Relaxed surfaces of AlPtNb4Ta2 (Pmmm)

Miller indices refer to the conventional cell with roughly a = 5.2 Å, b = 5.2 Å, c = 5.2 Å. A slab's termination, or an adsorbate's site, needn't be the most stable one. Unless it was free, the lattice is the bulk crystal's, which may come from another functional.

A (010) slab (3 Al, 12 Nb, 3 Pt and 6 Ta atoms), relaxed in r2SCAN with the first 8 atoms held:
24
Lattice="5.1262 0 0 0 5.2273 0 0 0 29.0815" pbc="T T F"
Nb 2.563 0 12.616
Ta 0 1.313 13.883
Pt 2.563 2.614 13.883
Ta 0 3.914 13.883
Nb 2.563 0 15.15
Al 0 0 16.466
Nb 1.277 2.614 16.466
Nb 3.849 2.614 16.466
Nb 2.563 0 7.535
Pt 2.563 2.614 8.597
Ta 0 1.281 8.82
Ta 0 3.946 8.82
Nb 2.563 0 9.971
Al 0 0 11.329
Nb 1.266 2.614 11.28
Nb 3.86 2.614 11.28
Nb 2.563 0 17.803
Ta 0 1.312 19.039
Pt 2.563 2.614 19.021
Ta 0 3.915 19.039
Nb 2.563 0 20.464
Nb 1.276 2.614 21.457
Nb 3.85 2.614 21.457
Al 0 0 21.61

A (010) slab (6 Al, 24 Nb, 6 Pt and 12 Ta atoms), relaxed in r2SCAN with the first 18 atoms held:
48
Lattice="7.3214 0 0 0.1429 7.32 0 0 0 30.3971" pbc="T T F"
Nb 5.527 1.83 12.616
Nb 1.938 5.49 12.616
Pt 3.661 0 13.883
Ta 0.938 0.92 13.883
Ta 2.794 2.74 13.883
Pt 0.071 3.66 13.883
Ta 4.67 4.58 13.883
Ta 6.526 6.4 13.883
Nb 5.527 1.83 15.15
Nb 1.938 5.49 15.15
Al 0 0 16.466
Nb 2.76 0.918 16.466
Nb 0.972 2.742 16.466
Al 3.732 3.66 16.466
Nb 6.493 4.578 16.466
Nb 4.704 6.402 16.466
Nb 5.527 1.83 17.781
Nb 1.938 5.49 17.781
Nb 1.938 5.49 7.582
Pt 0.146 3.733 8.748
Pt 3.729 7.247 8.748
Ta 0.884 0.961 8.856
Ta 2.849 2.699 8.856
Ta 4.71 4.525 8.856
Ta 6.486 6.455 8.856
Nb 5.527 1.83 9.825
Nb 1.938 5.49 10.009
Al 7.297 0.025 11.328
Nb 2.765 0.939 11.304
Nb 0.967 2.721 11.304
Al 3.756 3.635 11.328
Nb 6.471 4.574 11.304
Nb 4.725 6.406 11.304
Pt 0.073 3.662 19.008
Pt 3.802 7.318 19.008
Ta 0.958 0.9 19.054
Ta 2.774 2.76 19.054
Ta 4.651 4.6 19.054
Ta 6.546 6.38 19.054
Nb 5.527 1.83 20.365
Nb 1.938 5.49 20.455
Nb 2.836 0.955 21.482
Nb 0.896 2.705 21.482
Nb 6.454 4.503 21.482
Nb 4.742 6.477 21.482
Al 3.728 3.664 21.66
Al 0.147 7.316 21.66
Nb 5.527 1.83 22.827

A (001) slab (3 Al, 12 Nb, 3 Pt and 6 Ta atoms), relaxed in r2SCAN with the first 8 atoms held:
24
Lattice="5.1262 0 0 0 5.1657 0 0 0 29.2683" pbc="T T F"
Ta 0 2.583 12.677
Nb 1.277 0 13.977
Nb 3.849 0 13.977
Pt 2.563 2.583 13.977
Ta 0 2.583 15.278
Al 0 0 16.591
Nb 2.563 1.316 16.591
Nb 2.563 3.85 16.591
Ta 0 2.583 7.565
Pt 2.563 2.583 8.632
Nb 1.236 0 8.812
Nb 3.89 0 8.812
Ta 0 2.583 10.051
Nb 2.563 1.311 11.325
Nb 2.563 3.855 11.325
Al 0 0 11.37
Ta 0 2.583 17.952
Nb 1.282 0 19.196
Nb 3.844 0 19.196
Pt 2.563 2.583 19.161
Ta 0 2.583 20.674
Nb 2.563 1.315 21.625
Nb 2.563 3.85 21.625
Al 0 0 21.802

A (100) slab (3 Al, 12 Nb, 3 Pt and 6 Ta atoms), relaxed in r2SCAN with the first 8 atoms held:
24
Lattice="5.1657 0 0 0 5.2273 0 0 0 28.993" pbc="T T F"
Nb 1.316 0 12.576
Nb 3.85 0 12.576
Pt 2.583 2.614 12.576
Nb 0 2.614 13.862
Al 0 0 15.139
Ta 2.583 1.313 15.139
Ta 2.583 3.914 15.139
Nb 0 2.614 16.417
Nb 1.307 0 7.616
Nb 3.859 0 7.616
Pt 2.583 2.614 7.597
Nb 0 2.614 8.607
Al 0 0 10.038
Ta 2.583 1.295 10.041
Ta 2.583 3.933 10.041
Nb 0 2.614 11.292
Nb 1.322 0 17.71
Nb 3.844 0 17.71
Pt 2.583 2.614 17.684
Nb 0 2.614 19.048
Ta 2.583 1.327 20.186
Ta 2.583 3.9 20.186
Al 0 0 20.321
Nb 0 2.614 21.472

A (111) slab (8 Al, 32 Nb, 8 Pt and 16 Ta atoms), relaxed in r2SCAN:
64
Lattice="7.3214 0 0 0.1429 12.6617 0 0 0 26.8455" pbc="T T F"
Al 0.15 12.613 7.647
Nb 5.504 2.309 8.342
Nb 2.969 0.405 8.371
Ta 2.573 3.478 8.439
Nb 6.833 6.904 8.366
Nb 1.823 8.767 8.372
Ta 6.38 9.875 8.388
Pt 7.352 4.257 8.983
Pt 3.837 10.531 9.039
Nb 5.514 0.06 9.71
Nb 1.039 1.541 9.679
Ta 4.607 4.661 9.721
Nb 1.919 6.438 9.684
Nb 4.845 7.875 9.739
Ta 1.026 11.034 9.739
Al 3.744 2.091 10.493
Al 0.161 8.457 10.525
Nb 1.976 4.216 11.116
Ta 6.547 5.859 11.112
Nb 2.86 8.93 11.127
Nb 6.461 2.64 11.157
Nb 5.705 10.531 11.16
Ta 2.946 12.175 11.16
Pt 0.071 0.014 11.937
Pt 3.809 6.336 11.916
Ta 4.684 0.531 12.677
Nb 1.925 2.08 12.691
Nb 4.7 3.698 12.669
Ta 1.096 6.861 12.681
Nb 5.674 8.431 12.705
Nb 1.106 10.036 12.713
Al 0.144 4.236 13.414
Al 3.874 10.558 13.432
Nb 2.912 4.758 14.133
Nb 5.665 6.363 14.14
Nb 1.95 0.052 14.155
Ta 6.513 1.601 14.168
Ta 2.922 7.933 14.165
Nb 6.64 11.096 14.176
Pt 3.804 2.118 14.909
Pt 0.209 8.459 14.93
Ta 1.072 2.62 15.686
Nb 5.635 4.263 15.685
Nb 1.157 5.864 15.719
Ta 4.793 8.935 15.733
Nb 2.042 10.579 15.73
Nb 4.879 12.154 15.689
Al 3.857 6.337 16.321
Al 0.131 0.042 16.353
Nb 5.682 2.073 17.136
Ta 2.992 3.76 17.106
Nb 6.494 6.92 17.107
Ta 6.732 10.133 17.125
Nb 2.836 0.592 17.166
Nb 2.099 8.356 17.161
Pt 0.181 4.264 17.807
Pt 3.987 10.538 17.863
Ta 1.445 11.317 18.406
Nb 0.906 1.728 18.475
Ta 4.959 4.919 18.458
Nb 2.195 6.028 18.474
Nb 4.506 7.89 18.48
Nb 5.835 12.485 18.503
Al 3.868 2.182 19.199

A (120) slab (10 Al, 40 Nb, 10 Pt and 20 Ta atoms), relaxed in r2SCAN:
80
Lattice="5.2273 0 0 0 22.9606 0 0 0 26.433" pbc="T T F"
Pt 2.614 1.308 7.716
Nb 2.614 7.955 8.237
Nb 2.614 19.427 8.212
Al 0 9.161 8.538
Al 0 20.633 8.539
Nb 0 0.727 8.602
Nb 0 12.279 8.64
Nb 0 6.349 8.665
Nb 0 17.833 8.651
Ta 1.28 3.43 8.85
Ta 3.947 3.43 8.85
Ta 1.275 14.89 8.854
Ta 3.952 14.89 8.854
Nb 2.614 10.199 9.197
Nb 2.614 21.704 9.181
Pt 2.614 5.677 9.687
Pt 2.614 17.143 9.659
Nb 2.614 12.623 10.244
Nb 2.614 1.082 10.39
Nb 0 10.912 10.849
Nb 0 22.363 10.837
Nb 0 5.101 10.9
Ta 1.303 8.004 10.88
Ta 3.925 8.004 10.88
Nb 0 16.59 10.89
Ta 1.305 19.471 10.872
Ta 3.923 19.471 10.872
Al 0 2.232 11.01
Al 0 13.727 11.01
Nb 2.614 3.389 11.578
Nb 2.614 14.887 11.586
Pt 2.614 10.308 12.009
Pt 2.614 21.749 12.004
Nb 2.614 5.732 12.602
Nb 2.614 17.221 12.578
Nb 0 9.683 13.082
Nb 0 21.175 13.098
Ta 1.317 1.084 13.232
Ta 3.91 1.084 13.232
Al 0 6.832 13.217
Ta 1.317 12.579 13.201
Ta 3.91 12.579 13.201
Al 0 18.312 13.217
Nb 0 15.449 13.335
Nb 0 3.98 13.351
Nb 2.614 7.931 13.832
Nb 2.614 19.403 13.855
Pt 2.614 3.355 14.424
Pt 2.614 14.875 14.429
Nb 2.614 21.737 14.847
Nb 2.614 10.274 14.855
Al 0 11.431 15.423
Al 0 22.897 15.423
Nb 0 8.562 15.533
Nb 0 20.033 15.543
Nb 0 2.751 15.584
Ta 1.303 5.659 15.553
Ta 3.925 5.659 15.553
Nb 0 14.261 15.596
Ta 1.305 17.153 15.561
Ta 3.923 17.153 15.561
Nb 2.614 12.581 16.043
Nb 2.614 1.04 16.189
Pt 2.614 7.986 16.746
Pt 2.614 19.481 16.774
Nb 2.614 3.464 17.236
Nb 2.614 14.919 17.252
Ta 1.28 10.233 17.583
Ta 3.947 10.233 17.583
Ta 1.275 21.734 17.579
Ta 3.952 21.734 17.579
Nb 0 1.384 17.793
Nb 0 7.314 17.768
Nb 0 12.936 17.831
Nb 0 18.791 17.782
Al 0 4.502 17.895
Al 0 15.991 17.894
Nb 2.614 5.708 18.196
Nb 2.614 17.196 18.221
Pt 2.614 12.355 18.717

A (121) slab (5 Al, 20 Nb, 5 Pt and 10 Ta atoms), relaxed in r2SCAN:
40
Lattice="7.3214 0 0 0.1429 8.9592 0 0 0 24.4016" pbc="T T F"
Ta 6.331 6.589 7.734
Nb 1.133 2.096 7.769
Nb 5.521 0.876 8.034
Al 3.787 3.106 7.999
Nb 1.836 5.449 8.009
Pt 3.777 7.519 8.123
Nb 6.629 3.728 8.544
Ta 0.988 8.132 8.622
Ta 2.83 0.747 9.472
Nb 4.766 5.228 9.617
Nb 1.936 3.783 10.03
Nb 5.757 8.222 10.044
Pt 0.068 1.506 10.152
Al 0.14 5.962 10.166
Ta 4.666 2.246 10.587
Nb 2.847 6.672 10.627
Ta 6.535 3.734 11.63
Nb 1.132 8.228 11.658
Nb 1.975 2.263 12.149
Al 3.732 0.012 12.201
Pt 3.804 4.491 12.201
Nb 5.632 6.719 12.252
Nb 6.475 0.754 12.744
Ta 1.072 5.249 12.772
Nb 4.76 2.311 13.774
Ta 2.941 6.736 13.815
Al 0.146 3.021 14.235
Pt 0.218 7.477 14.249
Nb 1.85 0.761 14.358
Nb 5.671 5.2 14.372
Nb 2.841 3.755 14.785
Ta 4.777 8.236 14.93
Ta 6.619 0.851 15.78
Nb 0.978 5.255 15.858
Pt 3.83 1.464 16.279
Nb 5.771 3.534 16.393
Al 3.82 5.877 16.403
Nb 2.086 8.107 16.368
Nb 6.474 6.887 16.632
Ta 1.276 2.394 16.668

A (211) slab (5 Al, 20 Nb, 5 Pt and 10 Ta atoms), relaxed in r2SCAN:
40
Lattice="7.3491 0 0 -0.0871 8.9599 0 0 0 24.3794" pbc="T T F"
Nb 4.711 8.347 7.676
Ta 2.596 3.831 7.816
Nb 2.009 0.503 8.018
Al 7.303 2.782 7.99
Nb 5.498 4.978 8.043
Pt 0.002 7.392 8.16
Ta 4.498 2.162 8.575
Nb 2.81 6.738 8.586
Nb 0.883 5.172 9.476
Ta 6.415 0.647 9.623
Nb 1.858 2.106 10.014
Nb 5.391 6.634 10.015
Pt 3.674 4.402 10.156
Al 3.643 8.879 10.15
Nb 6.424 3.63 10.592
Ta 0.952 8.186 10.611
Nb 4.631 2.162 11.622
Ta 2.741 6.607 11.645
Pt 0.044 1.386 12.19
Nb 1.81 3.64 12.171
Al 0 5.866 12.19
Nb 5.539 8.092 12.208
Ta 4.608 5.125 12.735
Nb 2.806 0.61 12.757
Ta 6.397 3.546 13.769
Nb 0.925 8.102 13.788
Al 3.707 2.852 14.229
Pt 3.675 7.33 14.223
Nb 5.578 0.665 14.366
Nb 1.958 5.098 14.364
Ta 1.021 2.124 14.756
Nb 6.466 6.559 14.904
Ta 2.938 0.61 15.804
Nb 4.539 4.994 15.793
Pt -0.002 4.34 16.219
Nb 1.851 6.753 16.337
Nb 5.427 2.268 16.361
Al 0.046 8.949 16.39
Ta 4.753 7.9 16.563
Nb 2.638 3.385 16.703

A (201) slab (10 Al, 40 Nb, 10 Pt and 20 Ta atoms), relaxed in r2SCAN:
80
Lattice="5.1657 0 0 0 23.2873 0 0 0 26.4067" pbc="T T F"
Pt 2.583 1.338 7.751
Ta 2.583 8.098 8.289
Ta 2.583 19.755 8.28
Al 0 9.4 8.51
Al 0 21.053 8.524
Nb 0 0.847 8.603
Nb 0 12.559 8.643
Nb 0 18.233 8.642
Nb 0 6.574 8.659
Nb 1.26 3.603 8.826
Nb 3.906 3.603 8.826
Nb 1.258 15.247 8.81
Nb 3.908 15.247 8.81
Ta 2.583 10.514 9.226
Ta 2.583 22.2 9.193
Pt 2.583 5.857 9.708
Pt 2.583 17.505 9.682
Ta 2.583 12.955 10.204
Ta 2.583 1.238 10.396
Nb 0 11.22 10.785
Nb 0 22.85 10.823
Nb 0 5.317 10.905
Nb 1.294 8.277 10.869
Nb 3.872 8.277 10.869
Nb 0 16.986 10.889
Nb 1.297 19.934 10.868
Nb 3.868 19.934 10.868
Al 0 2.425 11.002
Al 0 14.092 10.97
Ta 2.583 3.589 11.556
Ta 2.583 15.243 11.552
Pt 2.583 10.643 11.999
Pt 2.583 22.244 12.026
Ta 2.583 5.987 12.591
Ta 2.583 17.646 12.56
Nb 0 9.981 13.076
Nb 0 21.633 13.115
Nb 1.315 1.307 13.235
Nb 3.85 1.307 13.235
Al 0 7.13 13.203
Nb 1.315 12.952 13.172
Nb 3.85 12.952 13.172
Al 0 18.774 13.203
Nb 0 4.279 13.33
Nb 0 15.915 13.292
Ta 2.583 8.273 13.816
Ta 2.583 19.901 13.847
Pt 2.583 3.617 14.408
Pt 2.583 15.303 14.381
Ta 2.583 10.67 14.85
Ta 2.583 22.304 14.854
Al 0 0.168 15.436
Al 0 11.835 15.405
Nb 1.294 5.983 15.538
Nb 3.872 5.983 15.538
Nb 0 8.943 15.502
Nb 1.297 17.613 15.539
Nb 3.868 17.613 15.539
Nb 0 20.561 15.518
Nb 0 3.04 15.622
Nb 0 14.698 15.584
Ta 2.583 13.022 16.011
Ta 2.583 1.305 16.202
Pt 2.583 8.403 16.699
Pt 2.583 20.042 16.725
Ta 2.583 3.746 17.181
Ta 2.583 15.348 17.214
Nb 1.26 10.657 17.581
Nb 3.906 10.657 17.581
Nb 1.258 22.3 17.597
Nb 3.908 22.3 17.597
Nb 0 7.686 17.748
Nb 0 1.701 17.763
Nb 0 13.413 17.803
Nb 0 19.314 17.764
Al 0 4.86 17.897
Al 0 16.494 17.883
Ta 2.583 6.162 18.117
Ta 2.583 17.793 18.126
Pt 2.583 12.922 18.656

A (112) slab (5 Al, 20 Nb, 5 Pt and 10 Ta atoms), relaxed in r2SCAN:
40
Lattice="7.2775 0 0 -0.0558 8.9601 0 0 0 24.449" pbc="T T F"
Nb 4.672 8.437 7.694
Nb 2.622 3.909 7.77
Ta 1.934 0.619 8.041
Al -0.012 2.942 7.995
Ta 5.488 5.145 8.059
Pt -0.004 7.501 8.152
Nb 4.438 2.338 8.553
Nb 2.829 6.898 8.597
Nb 0.905 5.311 9.466
Nb 6.347 0.828 9.628
Ta 1.834 2.292 10.057
Ta 5.355 6.832 10.061
Al 3.678 0.119 10.175
Pt 3.65 4.59 10.165
Nb 6.386 3.839 10.598
Nb 0.942 8.376 10.637
Nb 4.565 2.366 11.648
Nb 2.729 6.829 11.683
Pt 0.028 1.619 12.225
Ta 1.796 3.862 12.187
Al 0 6.099 12.225
Ta 5.482 8.336 12.262
Nb 2.768 0.872 12.801
Nb 4.549 5.369 12.766
Nb 6.336 3.822 13.812
Nb 0.891 8.359 13.851
Al 3.655 3.119 14.274
Pt 3.628 7.608 14.284
Ta 5.5 0.946 14.393
Ta 1.923 5.366 14.388
Nb 0.987 2.41 14.821
Nb 6.372 6.887 14.983
Nb 2.895 0.9 15.896
Nb 4.448 5.3 15.852
Pt 0.004 4.697 16.297
Ta 5.399 2.619 16.408
Ta 1.789 7.053 16.39
Al 0.068 0.296 16.454
Nb 4.656 8.289 16.679
Nb 2.606 3.761 16.755

A (012) slab (10 Al, 40 Nb, 10 Pt and 20 Ta atoms), relaxed in r2SCAN:
80
Lattice="5.1262 0 0 0 23.157 0 0 0 26.5606" pbc="T T F"
Pt 2.563 1.187 7.746
Nb 2.563 8.026 8.232
Nb 2.563 19.606 8.202
Al 0 9.258 8.547
Ta 0 0.729 8.621
Al 0 20.816 8.556
Ta 0 6.451 8.714
Ta 0 12.351 8.702
Ta 0 18.028 8.704
Nb 1.233 3.455 8.84
Nb 3.893 3.455 8.84
Nb 1.227 15.017 8.834
Nb 3.899 15.017 8.834
Nb 2.563 10.302 9.227
Nb 2.563 21.894 9.206
Pt 2.563 5.721 9.694
Pt 2.563 17.29 9.668
Nb 2.563 12.693 10.246
Nb 2.563 1.062 10.415
Ta 0 5.1 10.948
Nb 1.264 8.063 10.914
Nb 3.862 8.063 10.914
Ta 0 10.989 10.908
Ta 0 16.682 10.944
Nb 1.264 19.626 10.91
Nb 3.862 19.626 10.91
Ta 0 22.543 10.893
Al 0 2.232 11.044
Al 0 13.83 11.046
Nb 2.563 3.422 11.609
Nb 2.563 15.023 11.622
Pt 2.563 10.362 12.077
Pt 2.563 21.902 12.07
Nb 2.563 5.739 12.626
Nb 2.563 17.319 12.601
Ta 0 9.71 13.173
Ta 0 21.296 13.181
Nb 1.286 1.064 13.286
Nb 3.84 1.064 13.286
Al 0 6.859 13.28
Nb 1.286 12.653 13.275
Nb 3.84 12.653 13.275
Al 0 18.437 13.28
Ta 0 4.007 13.387
Ta 0 15.579 13.38
Nb 2.563 7.979 13.935
Nb 2.563 19.555 13.959
Pt 2.563 3.355 14.483
Pt 2.563 14.972 14.491
Nb 2.563 21.852 14.939
Nb 2.563 10.295 14.951
Al 0 11.485 15.517
Al 0 23.044 15.515
Nb 1.264 5.654 15.647
Nb 3.862 5.654 15.647
Ta 0 8.618 15.613
Ta 0 20.192 15.616
Ta 0 2.728 15.653
Ta 0 14.331 15.668
Nb 1.264 17.248 15.65
Nb 3.862 17.248 15.65
Nb 2.563 12.655 16.146
Nb 2.563 1.024 16.314
Pt 2.563 7.996 16.866
Pt 2.563 19.584 16.892
Nb 2.563 3.416 17.333
Nb 2.563 14.981 17.355
Nb 1.233 10.262 17.72
Nb 3.893 10.262 17.72
Nb 1.227 21.858 17.726
Nb 3.899 21.858 17.726
Ta 0 7.267 17.846
Ta 0 1.366 17.859
Ta 0 12.988 17.94
Ta 0 18.847 17.857
Al 0 4.46 18.014
Al 0 16.058 18.004
Nb 2.563 5.691 18.329
Nb 2.563 17.269 18.359
Pt 2.563 12.531 18.815

A (110) slab (6 Al, 24 Nb, 6 Pt and 12 Ta atoms), relaxed in r2SCAN with the first 20 atoms held:
48
Lattice="7.2775 0 0 0 10.4545 0 0 0 25.8301" pbc="T T F"
Nb 4.482 0 11.103
Nb 6.322 2.614 11.089
Nb 4.482 5.227 11.103
Nb 6.322 7.841 11.089
Al 7.222 0 11.995
Pt 3.583 2.614 11.995
Al 7.222 5.227 11.995
Pt 3.583 7.841 11.995
Nb 2.683 0 12.888
Nb 0.844 2.614 12.902
Nb 2.683 5.227 12.888
Nb 0.844 7.841 12.902
Ta 5.388 1.313 13.815
Ta 5.388 3.914 13.815
Ta 5.388 6.541 13.815
Ta 5.388 9.141 13.815
Nb 0.816 0 14.741
Nb 2.655 2.614 14.727
Nb 0.816 5.227 14.741
Nb 2.655 7.841 14.727
Nb 2.374 2.614 7.812
Nb 2.374 7.841 7.812
Al 3.587 0 8.409
Al 3.587 5.227 8.409
Pt 7.159 2.614 8.568
Pt 7.159 7.841 8.568
Nb 6.458 0 9.237
Nb 4.438 2.614 9.239
Nb 6.458 5.227 9.237
Nb 4.438 7.841 9.239
Ta 1.791 1.298 10.238
Ta 1.791 3.929 10.238
Ta 1.791 6.525 10.238
Ta 1.791 9.156 10.238
Al 3.578 0 15.53
Al 3.578 5.227 15.53
Pt 7.122 2.614 15.703
Pt 7.122 7.841 15.703
Nb 6.153 0 16.526
Nb 6.153 5.227 16.526
Nb 4.474 2.614 16.662
Nb 4.474 7.841 16.662
Ta 1.775 1.277 17.193
Ta 1.775 3.951 17.193
Ta 1.775 6.504 17.193
Ta 1.775 9.178 17.193
Nb 4.066 0 18.141
Nb 4.066 5.227 18.141

A (021) slab (10 Al, 40 Nb, 10 Pt and 20 Ta atoms), relaxed in r2SCAN:
80
Lattice="5.1262 0 0 0 23.3222 0 0 0 26.478" pbc="T T F"
Al 0 23.244 7.609
Ta 0 4.747 8.242
Ta 0 16.395 8.205
Nb 2.563 0.579 8.569
Nb 2.563 12.194 8.612
Pt 2.563 15.081 8.625
Pt 2.563 3.487 8.684
Nb 2.563 6.335 8.68
Nb 2.563 17.908 8.695
Nb 1.36 9.365 8.778
Nb 3.766 9.365 8.778
Nb 1.306 21.015 8.755
Nb 3.821 21.015 8.755
Ta 0 2.321 9.156
Ta 0 14.054 9.276
Al 0 7.02 9.796
Al 0 18.637 9.8
Ta 0 11.625 10.182
Ta 0 0.002 10.377
Nb 2.563 1.657 10.894
Nb 1.261 4.688 10.899
Nb 3.865 4.688 10.899
Nb 2.563 7.537 10.931
Nb 2.563 13.304 10.888
Nb 1.264 16.291 10.924
Nb 3.862 16.291 10.924
Nb 2.563 19.191 10.925
Pt 2.563 10.477 10.998
Pt 2.563 22.132 10.961
Ta 0 9.335 11.529
Ta 0 20.949 11.498
Al 0 2.316 12.053
Al 0 13.935 12.071
Ta 0 6.95 12.687
Ta 0 18.616 12.713
Nb 2.563 2.886 13.228
Pt 2.563 5.776 13.239
Nb 2.563 8.665 13.25
Nb 1.275 11.592 13.249
Nb 3.851 11.592 13.249
Nb 2.563 14.546 13.247
Pt 2.563 17.437 13.239
Nb 2.563 20.328 13.231
Nb 1.275 23.282 13.229
Nb 3.851 23.282 13.229
Ta 0 4.602 13.791
Ta 0 16.257 13.765
Al 0 9.235 14.425
Al 0 20.939 14.407
Ta 0 2.217 14.949
Ta 0 13.925 14.98
Pt 2.563 1.075 15.48
Nb 2.563 4.014 15.547
Pt 2.563 12.742 15.517
Nb 1.261 6.863 15.579
Nb 3.865 6.863 15.579
Nb 2.563 9.894 15.584
Nb 2.563 15.683 15.553
Nb 1.264 18.583 15.554
Nb 3.862 18.583 15.554
Nb 2.563 21.57 15.59
Ta 0 11.55 16.101
Ta 0 23.248 16.296
Al 0 4.531 16.682
Al 0 16.236 16.678
Ta 0 20.819 17.202
Ta 0 9.23 17.322
Nb 1.36 2.186 17.7
Nb 3.766 2.186 17.7
Nb 1.306 13.859 17.723
Nb 3.821 13.859 17.723
Nb 2.563 5.216 17.798
Pt 2.563 8.064 17.794
Nb 2.563 16.966 17.783
Nb 2.563 10.972 17.909
Pt 2.563 19.792 17.853
Nb 2.563 22.679 17.866
Ta 0 6.805 18.236
Ta 0 18.479 18.273
Al 0 11.629 18.869

A (102) slab (10 Al, 40 Nb, 10 Pt and 20 Ta atoms), relaxed in r2SCAN:
80
Lattice="5.1657 0 0 0 23.0162 0 0 0 26.5423" pbc="T T F"
Al 0 22.983 7.608
Nb 0 4.753 8.209
Nb 0 16.218 8.183
Ta 2.583 0.592 8.563
Ta 2.583 12.047 8.625
Pt 2.583 3.466 8.724
Ta 2.583 6.287 8.681
Pt 2.583 14.892 8.667
Ta 2.583 17.691 8.721
Nb 1.387 9.297 8.757
Nb 3.778 9.297 8.757
Nb 1.338 20.777 8.77
Nb 3.828 20.777 8.77
Nb 0 2.384 9.131
Nb 0 13.938 9.276
Al 0 7.005 9.79
Al 0 18.444 9.804
Nb 0 11.558 10.128
Nb 0 0.127 10.382
Ta 2.583 1.738 10.928
Nb 1.288 4.727 10.914
Nb 3.878 4.727 10.914
Ta 2.583 7.534 10.937
Ta 2.583 13.226 10.936
Ta 2.583 19.025 10.938
Pt 2.583 10.45 11.017
Nb 1.289 16.161 10.952
Nb 3.876 16.161 10.952
Pt 2.583 21.949 10.987
Nb 0 20.768 11.494
Nb 0 9.312 11.568
Al 0 2.42 12.083
Al 0 13.864 12.102
Nb 0 6.977 12.664
Nb 0 18.513 12.72
Nb 1.3 0.125 13.252
Nb 3.865 0.125 13.252
Ta 2.583 2.992 13.255
Pt 2.583 5.845 13.271
Ta 2.583 8.698 13.287
Nb 1.3 11.565 13.29
Nb 3.865 11.565 13.29
Ta 2.583 14.473 13.275
Pt 2.583 17.353 13.271
Ta 2.583 20.233 13.267
Nb 0 16.194 13.822
Nb 0 4.713 13.878
Al 0 20.842 14.44
Al 0 9.27 14.459
Nb 0 2.378 14.974
Nb 0 13.938 15.048
Pt 2.583 1.24 15.525
Ta 2.583 4.155 15.605
Nb 1.288 6.963 15.628
Nb 3.878 6.963 15.628
Ta 2.583 9.952 15.615
Pt 2.583 12.757 15.555
Ta 2.583 15.681 15.605
Nb 1.289 18.545 15.59
Nb 3.876 18.545 15.59
Ta 2.583 21.48 15.606
Nb 0 11.563 16.16
Nb 0 0.132 16.414
Al 0 16.262 16.738
Al 0 4.685 16.753
Nb 0 20.769 17.266
Nb 0 9.306 17.411
Nb 1.387 2.393 17.785
Nb 3.778 2.393 17.785
Pt 2.583 8.224 17.818
Nb 1.338 13.929 17.772
Nb 3.828 13.929 17.772
Ta 2.583 17.015 17.821
Ta 2.583 5.403 17.862
Pt 2.583 19.814 17.875
Ta 2.583 22.659 17.918
Ta 2.583 11.098 17.98
Nb 0 6.937 18.333
Nb 0 18.489 18.36
Al 0 11.723 18.934
